Relaxed crystal structures

Zr5Al3C2 (I4/mmm), relaxed in r2SCAN:
{"group": "I4/mmm", "cell": {"a": 6.446, "c": 8.437}, "sites": [["Zr", "2a", 0, 0, 0], ["Zr", "8f", 0.25, 0.25, 0.25], ["Al", "2b", 0, 0, 0.5], ["Al", "4c", 0, 0.5, 0], ["C", "4e", 0, 0, 0.2678]]}

Zr5Al3C2 (Cmcm), relaxed in r2SCAN:
{"group": "Cmcm", "cell": {"a": 3.306, "b": 46.415, "c": 4.511}, "sites": [["Al", "4c", 0, 0.485, 0.25], ["Zr", "4c", 0, 0.0421, 0.25], ["Zr", "4c", 0, 0.4226, 0.25], ["C", "4c", 0, 0.5774, 0.25], ["Zr", "4c", 0, 0.1129, 0.25], ["Al", "4c", 0, 0.3603, 0.25], ["Al", "4c", 0, 0.6701, 0.25], ["Zr", "4c", 0, 0.8044, 0.25], ["Zr", "4c", 0, 0.7347, 0.25], ["C", "4c", 0, 0.2695, 0.25]]}

Zr5Al3C2 (Cmcm), no spin, relaxed in r2SCAN:
{"group": "Cmcm", "cell": {"a": 3.31, "b": 46.131, "c": 4.53}, "sites": [["Al", "4c", 0, 0.4846, 0.25], ["Zr", "4c", 0, 0.0409, 0.25], ["Zr", "4c", 0, 0.4196, 0.25], ["C", "4c", 0, 0.5759, 0.25], ["Zr", "4c", 0, 0.1109, 0.25], ["C", "4c", 0, 0.8847, 0.25], ["Zr", "4c", 0, 0.3494, 0.25], ["Al", "4c", 0, 0.1754, 0.25], ["Al", "4c", 0, 0.7925, 0.25], ["Zr", "4c", 0, 0.7292, 0.25]]}

Zr5Al3C2 (P63/mmc), relaxed in r2SCAN:
{"group": "P6_3/mmc", "cell": {"a": 3.291, "c": 38.668}, "sites": [["Zr", "2a", 0, 0, 0], ["Al", "4f", "1/3", "2/3", 0.0604], ["Zr", "4e", 0, 0, 0.122], ["C", "4f", "2/3", "1/3", 0.1553], ["Zr", "4f", "1/3", "2/3", 0.1881], ["Al", "2b", 0, 0, 0.25]]}

Zr5Al3C2 (Pmmn), relaxed in r2SCAN:
{"group": "Pmmn", "origin": 2, "cell": {"a": 3.32, "b": 4.524, "c": 91.963}, "sites": [["Zr", "2a", 0.25, 0.25, 0.0108], ["Al", "2a", 0.25, 0.25, 0.979], ["Al", "2b", 0.25, 0.75, 0.9621], ["Zr", "2b", 0.25, 0.75, 0.0481], ["Zr", "2b", 0.25, 0.75, 0.9303], ["Al", "2b", 0.25, 0.75, 0.0799], ["Al", "2a", 0.25, 0.25, 0.0968], ["Zr", "2a", 0.25, 0.25, 0.893], ["Zr", "2a", 0.25, 0.25, 0.1286], ["Al", "2a", 0.25, 0.25, 0.8613], ["Al", "2b", 0.25, 0.75, 0.8443], ["Zr", "2b", 0.25, 0.75, 0.1658], ["Zr", "2b", 0.25, 0.75, 0.8125], ["Al", "2b", 0.25, 0.75, 0.1976], ["Al", "2a", 0.25, 0.25, 0.2146], ["Zr", "2a", 0.25, 0.25, 0.7753], ["Zr", "2a", 0.25, 0.25, 0.2464], ["Al", "2a", 0.25, 0.25, 0.7435], ["Al", "2b", 0.25, 0.75, 0.7265], ["Zr", "2b", 0.25, 0.75, 0.2838], ["Zr", "2b", 0.25, 0.75, 0.695], ["Al", "2b", 0.25, 0.75, 0.3159], ["Al", "2a", 0.25, 0.25, 0.3318], ["Zr", "2a", 0.25, 0.25, 0.6557], ["Zr", "2a", 0.25, 0.25, 0.364], ["C", "2b", 0.25, 0.75, 0.3617], ["Zr", "2a", 0.25, 0.25, 0.6188], ["C", "2b", 0.25, 0.75, 0.6194], ["Zr", "2a", 0.25, 0.25, 0.3997], ["C", "2b", 0.25, 0.75, 0.3991], ["Zr", "2a", 0.25, 0.25, 0.5824], ["C", "2b", 0.25, 0.75, 0.5825], ["Zr", "2a", 0.25, 0.25, 0.4359], ["C", "2b", 0.25, 0.75, 0.4359], ["Zr", "2a", 0.25, 0.25, 0.5458], ["C", "2b", 0.25, 0.75, 0.5458], ["Zr", "2a", 0.25, 0.25, 0.4725], ["C", "2b", 0.25, 0.75, 0.4726], ["Zr", "2a", 0.25, 0.25, 0.5092], ["C", "2b", 0.25, 0.75, 0.5092]]}

Zr5Al3C2 (C2/c), no spin, relaxed in r2SCAN:
{"group": "C2/c", "cell": {"a": 5.696, "b": 22.194, "c": 5.696, "beta": 107.29}, "sites": [["Zr", "4e", 0, 0.2501, 0.25], ["Zr", "8f", 0.2278, 0.1142, 0.5206], ["Zr", "8f", 0.2485, 0.4698, 0.9978], ["Al", "4e", 0, 0.7698, 0.25], ["Al", "8f", 0.1964, 0.3394, 0.9467], ["C", "4e", 0, 0.0418, 0.25], ["C", "4e", 0, 0.4582, 0.25]]}

Zr5Al3C2 (Pmmn), relaxed in r2SCAN:
{"group": "Pmmn", "origin": 2, "cell": {"a": 3.31, "b": 4.527, "c": 46.122}, "sites": [["Zr", "2a", 0.25, 0.25, 0.0207], ["Al", "2a", 0.25, 0.25, 0.9573], ["Al", "2b", 0.25, 0.75, 0.9255], ["Zr", "2b", 0.25, 0.75, 0.1], ["Zr", "2b", 0.25, 0.75, 0.8614], ["C", "2a", 0.25, 0.25, 0.8653], ["Zr", "2b", 0.25, 0.75, 0.1728], ["C", "2a", 0.25, 0.25, 0.1728], ["Zr", "2b", 0.25, 0.75, 0.793], ["C", "2a", 0.25, 0.25, 0.7891], ["Zr", "2b", 0.25, 0.75, 0.2456], ["Al", "2b", 0.25, 0.75, 0.729], ["Al", "2a", 0.25, 0.25, 0.6972], ["Zr", "2a", 0.25, 0.25, 0.3248], ["Zr", "2a", 0.25, 0.25, 0.6337], ["Al", "2a", 0.25, 0.25, 0.3881], ["Al", "2b", 0.25, 0.75, 0.4202], ["Zr", "2b", 0.25, 0.75, 0.555], ["Zr", "2b", 0.25, 0.75, 0.4848], ["C", "2a", 0.25, 0.25, 0.4803]]}

Zr5Al3C2 (Pmma), relaxed in r2SCAN:
{"group": "Pmma", "cell": {"a": 4.531, "b": 3.31, "c": 46.127}, "sites": [["Al", "2f", 0.25, 0.5, 0.9846], ["Zr", "2e", 0.25, 0, 0.0409], ["Zr", "2f", 0.25, 0.5, 0.9196], ["C", "2f", 0.25, 0.5, 0.076], ["Zr", "2e", 0.25, 0, 0.1109], ["C", "2e", 0.25, 0, 0.8847], ["Zr", "2f", 0.25, 0.5, 0.8497], ["Al", "2e", 0.25, 0, 0.1758], ["Al", "2e", 0.25, 0, 0.7933], ["Zr", "2f", 0.25, 0.5, 0.2321], ["Zr", "2e", 0.25, 0, 0.7283], ["C", "2e", 0.25, 0, 0.2671], ["Zr", "2f", 0.25, 0.5, 0.3021], ["C", "2f", 0.25, 0.5, 0.6935], ["Zr", "2e", 0.25, 0, 0.6581], ["Al", "2f", 0.25, 0.5, 0.3666], ["Al", "2f", 0.25, 0.5, 0.6012], ["Zr", "2e", 0.25, 0, 0.4202], ["Zr", "2f", 0.25, 0.5, 0.5373], ["Al", "2e", 0.25, 0, 0.4832]]}

Zr5Al3C2 (P21/m), relaxed in r2SCAN:
{"group": "P2_1/m", "cell": {"a": 8.191, "b": 10.096, "c": 12.5, "beta": 93.73}, "sites": [["Zr", "2e", 0.0192, 0.25, 0.376], ["Zr", "2e", 0.3458, 0.25, 0.9927], ["Zr", "2e", 0.5389, 0.25, 0.2256], ["Zr", "2e", 0.6351, 0.25, 0.5742], ["Zr", "2e", 0.8022, 0.25, 0.8042], ["Zr", "4f", 0.0298, 0.5877, 0.3939], ["Zr", "4f", 0.1962, 0.0815, 0.1892], ["Zr", "4f", 0.332, 0.5805, 0.9918], ["Zr", "4f", 0.361, 0.0841, 0.4209], ["Zr", "4f", 0.4741, 0.0857, 0.7736], ["Al", "2e", 0.1556, 0.25, 0.7809], ["Al", "2e", 0.2764, 0.25, 0.5956], ["Al", "2e", 0.9149, 0.25, 0.1185], ["Al", "4f", 0.0349, 0.1082, 0.9493], ["Al", "4f", 0.154, 0.5379, 0.7804], ["Al", "4f", 0.2775, 0.5812, 0.5989], ["C", "2e", 0.2802, 0.25, 0.306], ["C", "2e", 0.5711, 0.25, 0.8962], ["C", "4f", 0.2789, 0.5832, 0.3096], ["C", "4f", 0.4389, 0.0831, 0.1055]]}
